Relaxed structures from a DFT study of an adlayer of CH3 on Rh(111)

They can include metastable forms and reference structures, such as a clean host or a free molecule. Learned potentials proposed many of the starting structures, and made any amorphous part.

A slab (C9H27Rh64), relaxed in rev-vdW-DF2 with the first 32 atoms held:
100
Lattice="10.7803 0 0 -5.3901 9.336 0 0 0 22.5" pbc="T T F"
Rh 0 1.556 6
Rh 2.695 1.556 6
Rh 5.39 1.556 6
Rh 8.085 1.556 6
Rh -1.347 3.89 6
Rh 1.347 3.89 6
Rh 4.043 3.89 6
Rh 6.738 3.89 6
Rh -2.695 6.224 6
Rh 0 6.224 6
Rh 2.695 6.224 6
Rh 5.39 6.224 6
Rh -4.043 8.558 6
Rh -1.348 8.558 6
Rh 1.348 8.558 6
Rh 4.043 8.558 6
Rh 1.347 0.778 8.2
Rh 4.043 0.778 8.2
Rh 6.738 0.778 8.2
Rh 9.433 0.778 8.2
Rh 0 3.112 8.2
Rh 2.695 3.112 8.2
Rh 5.39 3.112 8.2
Rh 8.085 3.112 8.2
Rh -1.347 5.446 8.2
Rh 1.347 5.446 8.2
Rh 4.043 5.446 8.2
Rh 6.738 5.446 8.2
Rh -2.695 7.78 8.2
Rh 0 7.78 8.2
Rh 2.695 7.78 8.2
Rh 5.39 7.78 8.2
Rh 1.333 2.338 10.338
Rh -2.694 9.332 10.341
Rh 5.397 0.017 10.356
Rh 8.082 0.018 10.378
Rh 10.766 0.003 10.354
Rh 4.058 2.336 10.382
Rh 6.749 2.347 10.416
Rh 9.413 2.35 10.405
Rh -0.031 4.672 10.389
Rh 2.697 4.656 10.363
Rh 5.404 4.655 10.412
Rh 8.073 4.666 10.425
Rh -4.033 6.986 10.393
Rh -1.361 6.997 10.406
Rh 1.327 6.994 10.357
Rh 4.044 7.005 10.353
Rh -0.021 1.547 12.523
Rh 2.663 1.578 12.495
Rh 1.332 3.913 12.494
Rh 2.674 6.212 12.467
Rh 5.363 6.217 12.536
Rh 1.363 8.541 12.485
Rh -4.028 8.568 12.507
Rh -1.324 8.566 12.521
Rh 5.364 1.531 12.597
Rh -1.328 3.89 12.644
Rh 3.989 3.89 12.636
Rh 0.022 6.247 12.636
Rh 4.04 8.501 12.575
Rh 8.102 1.5 12.651
Rh 6.71 3.874 12.654
Rh -2.707 6.259 12.664
C 1.346 0.834 14.199
C 4.818 0.67 14.447
C 4.373 7.519 14.416
H 5.008 6.596 14.529
H -1.141 9.04 14.526
H 0.415 1.286 14.614
H 2.181 1.416 14.645
C 3.348 4.035 14.627
C 0.596 6.711 14.602
H -3.975 9.145 14.627
C 8.167 0.99 14.689
C -0.751 3.779 14.663
C 6.529 3.89 14.742
C -2.85 6.695 14.711
H 1.121 7.674 14.744
H 0.325 3.615 14.833
H 2.281 3.816 14.804
H 7.712 0.017 14.92
H 3.403 7.262 14.868
H 5.76 0.497 14.981
H 4.21 1.408 14.986
H 3.557 5.037 15.023
H 1.238 5.909 14.993
H -3.886 6.853 15.033
H -2.257 7.569 15.008
H 4.872 8.29 15.023
H 9.201 0.964 15.055
H -1.306 2.955 15.12
H 5.997 2.991 15.069
H 7.545 3.902 15.146
H -1.017 4.729 15.133
H 5.983 4.778 15.079
H 7.609 1.784 15.198
H 3.947 3.301 15.182
H -2.462 5.807 15.22
H -0.34 6.755 15.173

A slab (C9H27Rh64), relaxed in rev-vdW-DF2 with the first 32 atoms held:
100
Lattice="10.7803 0 0 -5.3901 9.336 0 0 0 22.5" pbc="T T F"
Rh 0 1.556 6
Rh 2.695 1.556 6
Rh 5.39 1.556 6
Rh 8.085 1.556 6
Rh -1.347 3.89 6
Rh 1.347 3.89 6
Rh 4.043 3.89 6
Rh 6.738 3.89 6
Rh -2.695 6.224 6
Rh 0 6.224 6
Rh 2.695 6.224 6
Rh 5.39 6.224 6
Rh -4.043 8.558 6
Rh -1.348 8.558 6
Rh 1.348 8.558 6
Rh 4.043 8.558 6
Rh 1.347 0.778 8.2
Rh 4.043 0.778 8.2
Rh 6.738 0.778 8.2
Rh 9.433 0.778 8.2
Rh 0 3.112 8.2
Rh 2.695 3.112 8.2
Rh 5.39 3.112 8.2
Rh 8.085 3.112 8.2
Rh -1.347 5.446 8.2
Rh 1.347 5.446 8.2
Rh 4.043 5.446 8.2
Rh 6.738 5.446 8.2
Rh -2.695 7.78 8.2
Rh 0 7.78 8.2
Rh 2.695 7.78 8.2
Rh 5.39 7.78 8.2
Rh 2.701 0.004 10.331
Rh 10.766 0.005 10.348
Rh 1.342 2.34 10.343
Rh 5.403 0.025 10.37
Rh 8.075 0.018 10.4
Rh 4.064 2.34 10.393
Rh 6.746 2.344 10.426
Rh 9.413 2.346 10.401
Rh 2.697 4.648 10.384
Rh -0.029 4.672 10.379
Rh 5.404 4.654 10.419
Rh 8.07 4.668 10.411
Rh -1.36 6.999 10.373
Rh 1.335 6.999 10.351
Rh 4.045 7.007 10.354
Rh 6.742 6.987 10.383
Rh -0.011 1.539 12.504
Rh 2.687 1.573 12.508
Rh 1.317 3.92 12.53
Rh 2.693 6.208 12.464
Rh 5.374 6.224 12.544
Rh 1.355 8.547 12.534
Rh -4.023 8.577 12.496
Rh -1.348 8.576 12.474
Rh 5.364 1.551 12.646
Rh -1.32 3.914 12.612
Rh 6.756 3.894 12.648
Rh -2.694 6.272 12.643
Rh 0.021 6.282 12.579
Rh 4.051 8.507 12.583
Rh 8.117 1.508 12.667
Rh 3.994 3.897 12.655
C 1.429 0.805 14.2
C 0.706 7.114 14.409
C 4.444 7.548 14.427
C -0.312 3.916 14.472
H 5.055 6.605 14.533
H 1.197 8.124 14.518
H 0.538 1.307 14.632
H 2.312 1.342 14.62
H 0.808 3.855 14.56
H -3.922 9.121 14.637
C 4.977 1.064 14.652
C 8.374 1.147 14.721
C 6.796 4.023 14.738
C 3.498 4.168 14.675
C -2.665 6.813 14.67
H 4.406 0.132 14.804
H 3.006 5.127 14.894
H 1.398 6.397 14.877
H 3.482 7.317 14.908
H -2.15 7.764 14.873
H 7.871 0.228 15.046
H 9.429 1.061 15.01
H -0.706 3.042 15.006
H 2.847 3.361 15.041
H -0.591 4.841 14.989
H -0.211 7.192 15.007
H 4.976 8.309 15.015
H 5.953 0.95 15.136
H 4.424 1.89 15.114
H 6.268 3.147 15.125
H 7.835 4.033 15.085
H 6.298 4.939 15.07
H -3.686 6.882 15.067
H 7.928 2.011 15.222
H 4.452 4.135 15.213
H -2.136 6.003 15.187

A slab (C9H27Rh64), relaxed in rev-vdW-DF2 with the first 32 atoms held:
100
Lattice="10.7803 0 0 -5.3901 9.336 0 0 0 22.5" pbc="T T F"
Rh 0 1.556 6
Rh 2.695 1.556 6
Rh 5.39 1.556 6
Rh 8.085 1.556 6
Rh -1.347 3.89 6
Rh 1.347 3.89 6
Rh 4.043 3.89 6
Rh 6.738 3.89 6
Rh -2.695 6.224 6
Rh 0 6.224 6
Rh 2.695 6.224 6
Rh 5.39 6.224 6
Rh -4.043 8.558 6
Rh -1.348 8.558 6
Rh 1.348 8.558 6
Rh 4.043 8.558 6
Rh 1.347 0.778 8.2
Rh 4.043 0.778 8.2
Rh 6.738 0.778 8.2
Rh 9.433 0.778 8.2
Rh 0 3.112 8.2
Rh 2.695 3.112 8.2
Rh 5.39 3.112 8.2
Rh 8.085 3.112 8.2
Rh -1.347 5.446 8.2
Rh 1.347 5.446 8.2
Rh 4.043 5.446 8.2
Rh 6.738 5.446 8.2
Rh -2.695 7.78 8.2
Rh 0 7.78 8.2
Rh 2.695 7.78 8.2
Rh 5.39 7.78 8.2
Rh 4.031 2.336 10.343
Rh 6.742 2.345 10.339
Rh -0.004 0.02 10.358
Rh 8.065 0.003 10.359
Rh 1.341 2.346 10.404
Rh -1.338 2.359 10.388
Rh -2.676 4.677 10.408
Rh -0.003 4.677 10.427
Rh 2.669 4.668 10.389
Rh 5.389 4.678 10.351
Rh -4.037 6.994 10.381
Rh -1.348 6.984 10.411
Rh 1.322 6.996 10.409
Rh 4.034 7.001 10.353
Rh -2.69 9.321 10.359
Rh -0.01 9.322 10.382
Rh 2.676 1.532 12.526
Rh 5.412 1.571 12.497
Rh 8.095 1.557 12.489
Rh 4.031 3.878 12.508
Rh 6.722 3.911 12.518
Rh 2.68 6.245 12.538
Rh -4.086 8.553 12.483
Rh 4.02 8.584 12.47
Rh -0.007 1.528 12.632
Rh 5.317 6.259 12.582
Rh -1.373 8.59 12.595
Rh 1.356 8.6 12.637
Rh -1.375 3.876 12.652
Rh 1.368 3.876 12.659
Rh -2.772 6.241 12.65
Rh -0.019 6.253 12.65
C 5.4 3.1 14.198
C 3.513 0.174 14.428
C 4.294 6.474 14.421
H 2.953 1.151 14.505
H 3.178 6.382 14.531
C 0.075 0.804 14.602
H 5.479 2.081 14.636
H 4.474 3.549 14.623
H 6.254 3.675 14.626
C 1.756 9.074 14.64
C -1.796 3.422 14.661
C 1.786 3.797 14.714
C -3.27 6.444 14.682
C 0.048 6.397 14.74
H 7.484 0.772 14.824
H 8.329 2.549 14.821
H -4.729 9.215 14.755
H -3.881 7.327 14.913
H 4.555 7.443 14.871
H 4.451 0.343 14.972
H 9.838 0.632 14.981
H 2.247 2.849 15.02
H 2.441 4.618 15.03
H 6.962 5.565 15.046
H 4.712 5.658 15.03
H 2.521 8.393 15.039
H -2.498 8.784 14.966
H -0.838 3.204 15.14
H -2.264 4.299 15.118
H -0.455 5.513 15.141
H 1.088 6.423 15.082
H -0.465 7.308 15.064
H 0.558 1.605 15.176
H 0.822 3.909 15.219
H -2.306 6.521 15.195
H 0.817 8.913 15.185

A slab (C9H27Rh64), relaxed in rev-vdW-DF2 with the first 32 atoms held:
100
Lattice="10.7803 0 0 -5.3901 9.336 0 0 0 22.5" pbc="T T F"
Rh 0 1.556 6
Rh 2.695 1.556 6
Rh 5.39 1.556 6
Rh 8.085 1.556 6
Rh -1.347 3.89 6
Rh 1.347 3.89 6
Rh 4.043 3.89 6
Rh 6.738 3.89 6
Rh -2.695 6.224 6
Rh 0 6.224 6
Rh 2.695 6.224 6
Rh 5.39 6.224 6
Rh -4.043 8.558 6
Rh -1.348 8.558 6
Rh 1.348 8.558 6
Rh 4.043 8.558 6
Rh 1.347 0.778 8.2
Rh 4.043 0.778 8.2
Rh 6.738 0.778 8.2
Rh 9.433 0.778 8.2
Rh 0 3.112 8.2
Rh 2.695 3.112 8.2
Rh 5.39 3.112 8.2
Rh 8.085 3.112 8.2
Rh -1.347 5.446 8.2
Rh 1.347 5.446 8.2
Rh 4.043 5.446 8.2
Rh 6.738 5.446 8.2
Rh -2.695 7.78 8.2
Rh 0 7.78 8.2
Rh 2.695 7.78 8.2
Rh 5.39 7.78 8.2
Rh 1.33 2.348 10.349
Rh 4.042 2.336 10.329
Rh 0.008 -0.001 10.352
Rh 8.077 0.016 10.352
Rh -1.354 2.358 10.405
Rh 6.74 2.351 10.377
Rh -2.691 4.679 10.427
Rh -0.025 4.684 10.412
Rh 2.678 4.685 10.359
Rh 5.405 4.667 10.377
Rh -4.023 6.995 10.39
Rh -1.351 6.995 10.421
Rh 1.325 7.001 10.408
Rh 4.031 6.993 10.358
Rh -2.689 9.327 10.379
Rh -0.01 9.319 10.368
Rh -0.028 1.537 12.536
Rh 2.687 1.581 12.492
Rh 5.376 1.563 12.478
Rh 1.334 3.914 12.528
Rh 4.035 3.89 12.505
Rh 5.384 6.234 12.499
Rh 4.036 8.55 12.459
Rh 1.363 8.56 12.534
Rh 8.056 1.527 12.59
Rh 2.734 6.249 12.62
Rh -4.08 8.602 12.592
Rh -1.351 8.604 12.63
Rh -1.351 3.854 12.663
Rh 6.696 3.884 12.65
Rh 0.014 6.231 12.66
Rh -2.731 6.272 12.65
C 2.685 3.096 14.191
C 0.563 0.077 14.408
C 7.656 0.556 14.426
H 0.156 1.12 14.541
H 1.626 8.97 14.525
H 2.637 2.081 14.641
H 3.584 3.588 14.624
H 1.81 3.655 14.599
C 3.427 6.41 14.595
C -1.086 9.322 14.589
H 4.849 0.943 14.706
C -1.158 3.46 14.719
C 6.242 3.701 14.69
C 0.244 6.27 14.741
H 4.516 6.281 14.746
C -3.157 6.539 14.694
H 5.203 8.734 14.844
H 8.615 0.305 14.902
H 5.643 2.809 14.926
H 6.556 6.677 14.916
H 1.471 0.052 15.028
H 7.131 1.322 15.014
H 9.018 2.604 15.033
H -0.116 3.283 15.016
H 3.144 7.385 15.015
H 3.324 0.11 15.067
H 5.708 4.587 15.055
H 0.69 5.333 15.091
H 0.89 7.099 15.052
H -2.605 7.403 15.075
H -0.517 8.548 15.116
H 7.21 3.623 15.197
H -1.507 4.373 15.214
H -2.816 5.619 15.179
H 2.915 5.614 15.152
H -0.754 6.387 15.172

A slab (C10H30Rh64), relaxed in rev-vdW-DF2 with the first 32 atoms held:
104
Lattice="10.7803 0 0 -5.3901 9.336 0 0 0 22.5" pbc="T T F"
Rh 0 1.556 6
Rh 2.695 1.556 6
Rh 5.39 1.556 6
Rh 8.085 1.556 6
Rh -1.347 3.89 6
Rh 1.347 3.89 6
Rh 4.043 3.89 6
Rh 6.738 3.89 6
Rh -2.695 6.224 6
Rh 0 6.224 6
Rh 2.695 6.224 6
Rh 5.39 6.224 6
Rh -4.043 8.558 6
Rh -1.348 8.558 6
Rh 1.348 8.558 6
Rh 4.043 8.558 6
Rh 1.347 0.778 8.2
Rh 4.043 0.778 8.2
Rh 6.738 0.778 8.2
Rh 9.433 0.778 8.2
Rh 0 3.112 8.2
Rh 2.695 3.112 8.2
Rh 5.39 3.112 8.2
Rh 8.085 3.112 8.2
Rh -1.347 5.446 8.2
Rh 1.347 5.446 8.2
Rh 4.043 5.446 8.2
Rh 6.738 5.446 8.2
Rh -2.695 7.78 8.2
Rh 0 7.78 8.2
Rh 2.695 7.78 8.2
Rh 5.39 7.78 8.2
Rh 1.362 6.993 10.335
Rh 2.695 0 10.368
Rh 8.088 0.009 10.394
Rh 10.759 0.006 10.36
Rh 1.332 2.347 10.36
Rh 4.029 2.345 10.379
Rh 6.724 2.328 10.384
Rh 9.42 2.344 10.382
Rh -2.694 4.686 10.384
Rh -0.003 4.659 10.394
Rh 2.693 4.664 10.398
Rh 5.374 4.678 10.391
Rh -1.337 7.015 10.369
Rh 4.043 7.006 10.399
Rh 6.722 7.006 10.379
Rh -0.003 9.323 10.369
Rh 5.365 1.525 12.509
Rh -0.052 1.579 12.529
Rh 2.657 1.575 12.511
Rh 6.731 3.901 12.489
Rh 0.034 6.223 12.516
Rh -2.674 6.272 12.505
Rh 1.363 8.529 12.518
Rh -4.083 8.582 12.509
Rh 8.044 1.582 12.621
Rh -1.378 3.928 12.63
Rh 4.066 3.876 12.629
Rh 2.716 6.207 12.552
Rh 5.425 6.229 12.64
Rh 1.343 3.88 12.681
Rh 4.024 8.562 12.68
Rh -1.348 8.565 12.815
C 1.255 0.789 14.156
C 1.383 6.936 14.174
H 5.252 1.381 14.401
H -2.567 6.508 14.439
C 4.696 0.394 14.465
C -1.997 7.473 14.507
H 0.35 1.315 14.554
H 2.12 1.31 14.611
H 0.523 6.39 14.616
H 2.295 6.409 14.564
H 1.41 7.944 14.632
H -4.175 9.105 14.594
C 7.681 1.75 14.673
C 4.364 3.663 14.687
C -1.607 4.291 14.678
C 5.828 6.225 14.694
C 1.339 3.754 14.772
C 3.901 8.511 14.77
H 7.187 2.69 14.948
H 7.072 0.916 15.032
H 3.951 2.717 15.045
H 5.424 3.712 14.965
H 8.14 4.533 14.953
H -0.944 5.088 15.026
H 6.552 5.45 14.975
H 6.187 7.198 15.041
H 3.816 0.64 15.072
H 8.665 1.699 15.15
H 2.197 3.183 15.117
H 0.432 3.252 15.105
H -1.112 7.221 15.104
H 3.908 7.479 15.114
H -2.644 8.124 15.106
H 2.984 8.985 15.111
H -0.027 9.101 15.067
H -1.335 3.36 15.177
H 3.822 4.488 15.161
H 1.379 4.747 15.231
H 4.883 5.998 15.189
H 4.749 9.038 15.221

A slab (C10H30Rh64), relaxed in rev-vdW-DF2 with the first 32 atoms held:
104
Lattice="10.7803 0 0 -5.3901 9.336 0 0 0 22.5" pbc="T T F"
Rh 0 1.556 6
Rh 2.695 1.556 6
Rh 5.39 1.556 6
Rh 8.085 1.556 6
Rh -1.347 3.89 6
Rh 1.347 3.89 6
Rh 4.043 3.89 6
Rh 6.738 3.89 6
Rh -2.695 6.224 6
Rh 0 6.224 6
Rh 2.695 6.224 6
Rh 5.39 6.224 6
Rh -4.043 8.558 6
Rh -1.348 8.558 6
Rh 1.348 8.558 6
Rh 4.043 8.558 6
Rh 1.347 0.778 8.2
Rh 4.043 0.778 8.2
Rh 6.738 0.778 8.2
Rh 9.433 0.778 8.2
Rh 0 3.112 8.2
Rh 2.695 3.112 8.2
Rh 5.39 3.112 8.2
Rh 8.085 3.112 8.2
Rh -1.347 5.446 8.2
Rh 1.347 5.446 8.2
Rh 4.043 5.446 8.2
Rh 6.738 5.446 8.2
Rh -2.695 7.78 8.2
Rh 0 7.78 8.2
Rh 2.695 7.78 8.2
Rh 5.39 7.78 8.2
Rh 0 0 10.366
Rh 2.703 0.015 10.362
Rh 5.387 0.023 10.386
Rh 8.069 0.018 10.363
Rh 1.362 2.341 10.361
Rh 4.051 2.342 10.43
Rh 6.721 2.343 10.429
Rh 9.412 2.339 10.363
Rh -0.002 4.679 10.366
Rh 2.716 4.659 10.39
Rh 5.389 4.657 10.43
Rh 8.067 4.655 10.386
Rh -1.35 7.002 10.364
Rh 1.336 7.001 10.366
Rh 4.043 6.988 10.361
Rh 6.727 6.984 10.362
Rh 0 1.558 12.49
Rh -1.353 3.909 12.518
Rh 1.349 3.907 12.524
Rh -2.698 6.212 12.523
Rh 2.673 6.231 12.523
Rh -4.055 8.559 12.489
Rh -1.35 8.552 12.522
Rh 1.318 8.568 12.52
Rh 4.037 8.565 12.491
Rh 4.013 3.916 12.648
Rh 2.655 1.536 12.688
Rh 5.377 1.536 12.656
Rh 8.122 1.542 12.682
Rh 6.758 3.899 12.658
Rh -0.01 6.231 12.674
Rh 5.375 6.268 12.688
C 0.028 3.271 14.151
C -2.613 7.679 14.152
C 2.531 7.755 14.151
H 1.625 8.28 14.549
H 0.029 2.265 14.593
H -0.838 3.815 14.585
H 0.928 3.799 14.558
H -2.613 6.635 14.558
H 2.484 6.739 14.596
H -3.486 8.181 14.592
H -1.711 8.155 14.593
H 3.4 8.26 14.592
C 2.152 1.214 14.716
C 5.323 1.19 14.722
C 8.639 1.288 14.716
C 7.071 4.045 14.725
C 3.717 4.129 14.713
C 5.329 6.858 14.717
C -0.019 6.238 14.768
H 1.234 0.625 14.866
H 9.605 0.784 14.871
H 5.282 7.947 14.868
H 4.973 0.182 14.986
H 8.113 4.271 14.99
H 3.016 4.932 14.978
H 6.328 1.316 15.116
H 3.328 3.194 15.105
H 6.44 4.837 15.121
H 2.984 0.694 15.198
H 7.878 0.678 15.209
H 4.662 1.936 15.167
H 1.997 2.177 15.21
H 8.674 2.27 15.191
H 6.777 3.093 15.167
H 4.692 4.331 15.158
H -0.918 5.74 15.155
H 0.861 5.709 15.159
H 4.46 6.4 15.194
H 6.238 6.506 15.212
H -0.003 7.266 15.155

A slab (C10H30Rh64), relaxed in rev-vdW-DF2 with the first 32 atoms held:
104
Lattice="10.7803 0 0 -5.3901 9.336 0 0 0 22.5" pbc="T T F"
Rh 0 1.556 6
Rh 2.695 1.556 6
Rh 5.39 1.556 6
Rh 8.085 1.556 6
Rh -1.347 3.89 6
Rh 1.347 3.89 6
Rh 4.043 3.89 6
Rh 6.738 3.89 6
Rh -2.695 6.224 6
Rh 0 6.224 6
Rh 2.695 6.224 6
Rh 5.39 6.224 6
Rh -4.043 8.558 6
Rh -1.348 8.558 6
Rh 1.348 8.558 6
Rh 4.043 8.558 6
Rh 1.347 0.778 8.2
Rh 4.043 0.778 8.2
Rh 6.738 0.778 8.2
Rh 9.433 0.778 8.2
Rh 0 3.112 8.2
Rh 2.695 3.112 8.2
Rh 5.39 3.112 8.2
Rh 8.085 3.112 8.2
Rh -1.347 5.446 8.2
Rh 1.347 5.446 8.2
Rh 4.043 5.446 8.2
Rh 6.738 5.446 8.2
Rh -2.695 7.78 8.2
Rh 0 7.78 8.2
Rh 2.695 7.78 8.2
Rh 5.39 7.78 8.2
Rh 5.397 0.008 10.34
Rh 6.725 7.008 10.345
Rh 2.686 0.012 10.377
Rh 8.09 0.002 10.4
Rh 1.355 2.335 10.368
Rh 4.039 2.344 10.402
Rh 6.737 2.337 10.397
Rh 9.424 2.328 10.363
Rh 0.004 4.68 10.371
Rh 2.694 4.671 10.408
Rh 5.376 4.654 10.391
Rh 8.074 4.667 10.378
Rh -1.339 7.003 10.365
Rh 1.351 6.998 10.401
Rh 4.022 6.999 10.385
Rh 5.374 9.333 10.381
Rh -0.004 1.54 12.518
Rh 5.384 1.571 12.545
Rh -1.366 3.89 12.515
Rh 1.342 3.899 12.537
Rh -2.712 6.226 12.489
Rh 5.35 6.211 12.488
Rh -1.313 8.587 12.494
Rh 1.346 8.562 12.543
Rh 4.031 3.879 12.644
Rh 6.743 3.927 12.636
Rh 2.679 6.241 12.64
Rh -4.016 8.522 12.558
Rh 4.08 8.556 12.628
Rh 2.663 1.541 12.669
Rh 8.079 1.562 12.674
Rh -0.037 6.219 12.689
C -0.048 3.128 14.148
C 5.412 0.024 14.176
C -3.233 7.582 14.298
H -2.779 6.553 14.377
H 5.447 1.053 14.608
H -0.028 2.103 14.579
H -0.927 3.639 14.599
H 0.849 3.655 14.561
H 0.917 8.829 14.584
H -0.85 8.859 14.629
C 2.377 1.292 14.735
C 4.025 3.761 14.723
C 6.897 4.432 14.668
C 2.598 6.325 14.719
C 4.495 8.571 14.679
C 7.954 1.552 14.76
C -0.378 6.127 14.759
H -2.515 8.221 14.817
H 6.423 5.391 14.909
H -4.135 7.497 14.913
H 10.487 0.095 14.999
H 1.616 0.542 14.968
H 7.939 4.439 15.014
H -1.358 5.72 15.027
H 4.995 7.645 14.974
H 7.819 0.531 15.113
H 7.105 2.143 15.095
H 4.524 2.847 15.065
H 2.999 3.762 15.088
H 4.542 4.64 15.107
H 2.124 5.417 15.089
H 3.621 6.366 15.094
H 2.035 7.196 15.07
H 3.329 0.993 15.19
H 8.869 1.955 15.207
H 2.073 2.24 15.179
H 6.354 3.651 15.2
H 0.376 5.479 15.206
H -0.282 7.123 15.204
H 3.529 8.597 15.18

A slab (C10H30Rh64), relaxed in rev-vdW-DF2 with the first 32 atoms held:
104
Lattice="10.7803 0 0 -5.3901 9.336 0 0 0 22.5" pbc="T T F"
Rh 0 1.556 6
Rh 2.695 1.556 6
Rh 5.39 1.556 6
Rh 8.085 1.556 6
Rh -1.347 3.89 6
Rh 1.347 3.89 6
Rh 4.043 3.89 6
Rh 6.738 3.89 6
Rh -2.695 6.224 6
Rh 0 6.224 6
Rh 2.695 6.224 6
Rh 5.39 6.224 6
Rh -4.043 8.558 6
Rh -1.348 8.558 6
Rh 1.348 8.558 6
Rh 4.043 8.558 6
Rh 1.347 0.778 8.2
Rh 4.043 0.778 8.2
Rh 6.738 0.778 8.2
Rh 9.433 0.778 8.2
Rh 0 3.112 8.2
Rh 2.695 3.112 8.2
Rh 5.39 3.112 8.2
Rh 8.085 3.112 8.2
Rh -1.347 5.446 8.2
Rh 1.347 5.446 8.2
Rh 4.043 5.446 8.2
Rh 6.738 5.446 8.2
Rh -2.695 7.78 8.2
Rh 0 7.78 8.2
Rh 2.695 7.78 8.2
Rh 5.39 7.78 8.2
Rh 6.726 2.341 10.345
Rh 1.344 6.992 10.34
Rh 5.375 0.001 10.377
Rh -1.352 2.344 10.379
Rh 1.348 2.344 10.363
Rh 4.037 2.349 10.382
Rh -2.69 4.687 10.39
Rh -0.002 4.667 10.398
Rh 2.695 4.662 10.399
Rh 5.382 4.687 10.385
Rh -1.358 7 10.401
Rh 4.048 7 10.4
Rh 6.734 7 10.408
Rh -2.693 9.329 10.369
Rh 2.698 9.327 10.365
Rh 5.382 9.326 10.37
Rh -0.009 1.571 12.514
Rh 2.706 1.566 12.517
Rh 8.076 1.568 12.491
Rh 6.729 3.93 12.488
Rh -0.016 6.222 12.544
Rh 2.691 6.222 12.542
Rh 1.339 8.512 12.495
Rh -4.053 8.557 12.537
Rh 5.434 1.55 12.557
Rh -1.376 3.866 12.634
Rh 4.064 3.857 12.629
Rh -2.691 6.239 12.644
Rh 5.367 6.229 12.64
Rh 1.339 3.892 12.672
Rh -1.351 8.592 12.669
Rh 4.028 8.591 12.691
C 1.309 0.808 14.148
C 1.338 6.971 14.177
C 6.643 1.339 14.297
H 7.762 1.45 14.377
H 0.427 1.317 14.598
H 2.207 1.306 14.578
H 0.463 6.423 14.602
H 2.242 6.456 14.585
H 1.333 7.973 14.637
H -4.088 9.107 14.563
C -1.739 3.478 14.665
C 4.258 3.486 14.68
C -2.591 6.303 14.723
C 5.256 6.253 14.719
C -1.278 8.965 14.735
H 6.44 0.401 14.82
C 1.287 4.003 14.759
C 3.94 8.928 14.761
H 6.273 2.168 14.908
H 7.973 3.41 14.905
H 9.191 0.644 15.032
H 4.382 0.662 14.969
H 3.813 2.536 15.001
H -1.225 2.571 15.01
H 5.309 3.514 14.977
H 0.349 4.44 15.096
H 2.102 4.632 15.113
H 5.731 5.346 15.092
H -3.095 5.415 15.107
H -1.55 6.327 15.064
H 4.219 6.306 15.069
H 5.806 7.117 15.089
H -3.105 7.191 15.089
H 1.398 3.009 15.205
H -1.334 4.339 15.197
H 3.753 4.311 15.181
H -0.543 8.29 15.19
H 3.128 8.344 15.208
H 4.879 8.601 15.207
H -2.251 8.753 15.18

A slab (C11H33Rh64), relaxed in rev-vdW-DF2 with the first 32 atoms held:
108
Lattice="10.7803 0 0 -5.3901 9.336 0 0 0 22.5" pbc="T T F"
Rh 0 1.556 6
Rh 2.695 1.556 6
Rh 5.39 1.556 6
Rh 8.085 1.556 6
Rh -1.347 3.89 6
Rh 1.347 3.89 6
Rh 4.043 3.89 6
Rh 6.738 3.89 6
Rh -2.695 6.224 6
Rh 0 6.224 6
Rh 2.695 6.224 6
Rh 5.39 6.224 6
Rh -4.043 8.558 6
Rh -1.348 8.558 6
Rh 1.348 8.558 6
Rh 4.043 8.558 6
Rh 1.347 0.778 8.2
Rh 4.043 0.778 8.2
Rh 6.738 0.778 8.2
Rh 9.433 0.778 8.2
Rh 0 3.112 8.2
Rh 2.695 3.112 8.2
Rh 5.39 3.112 8.2
Rh 8.085 3.112 8.2
Rh -1.347 5.446 8.2
Rh 1.347 5.446 8.2
Rh 4.043 5.446 8.2
Rh 6.738 5.446 8.2
Rh -2.695 7.78 8.2
Rh 0 7.78 8.2
Rh 2.695 7.78 8.2
Rh 5.39 7.78 8.2
Rh 8.1 0.001 10.349
Rh 4.05 2.341 10.333
Rh 5.369 0.011 10.369
Rh 1.355 2.333 10.375
Rh 6.715 2.349 10.365
Rh 9.414 2.343 10.359
Rh -0.007 4.652 10.373
Rh 2.704 4.678 10.381
Rh 5.394 4.696 10.395
Rh 8.072 4.661 10.396
Rh -1.358 7.002 10.368
Rh 1.353 7.006 10.367
Rh 4.054 7.013 10.409
Rh 6.735 7.004 10.413
Rh -5.384 9.331 10.415
Rh -2.709 9.324 10.395
Rh 2.709 1.546 12.486
Rh -0.017 1.596 12.506
Rh 8.075 1.576 12.454
Rh 4.059 3.907 12.484
Rh -2.73 6.216 12.538
Rh 0.025 6.223 12.469
Rh 1.335 8.544 12.465
Rh 5.349 6.233 12.649
Rh 2.646 6.255 12.609
Rh 5.387 1.545 12.681
Rh 1.413 3.884 12.685
Rh 6.718 3.881 12.7
Rh -1.342 8.498 12.673
Rh -4.036 8.597 12.679
Rh 4.048 8.593 12.705
Rh -1.336 3.912 12.758
C 6.631 0.797 14.208
C 4.081 2.118 14.216
H 7.689 1.116 14.342
H 2.995 1.774 14.313
C -1.649 5.293 14.337
H -0.134 1.835 14.379
C -0.907 2.668 14.392
H 4.053 3.211 14.43
H -2.484 6.088 14.374
H 1.254 9.025 14.366
C 1.921 6.489 14.563
H -0.749 5.819 14.674
C 5.089 6.018 14.706
C -1.04 8.244 14.738
C -3.879 9.031 14.728
H 8.951 2.231 14.768
C 1.668 3.706 14.769
C 6.741 3.673 14.793
H 0.961 6.013 14.757
C 3.959 8.874 14.789
H 1.843 7.517 14.897
H 2.473 0.113 15.01
H 4.804 5 14.98
H -0.117 7.708 14.969
H 0.73 0.373 15.069
H 9.465 0.575 15.097
H 6.151 1.16 15.126
H 4.491 1.676 15.136
H 1.563 2.667 15.105
H 7.511 2.982 15.133
H 2.639 4.087 15.093
H 4.332 6.698 15.065
H -0.507 3.313 15.174
H 5.784 3.323 15.18
H -1.973 4.641 15.153
H 6.934 4.652 15.223
H 2.676 5.978 15.166
H 6.056 6.264 15.162
H -1.878 7.7 15.177
H -4.001 8.058 15.222
H 4.771 8.314 15.239
H 3.019 8.515 15.203
H -0.987 9.23 15.206
H 0.904 4.311 15.265
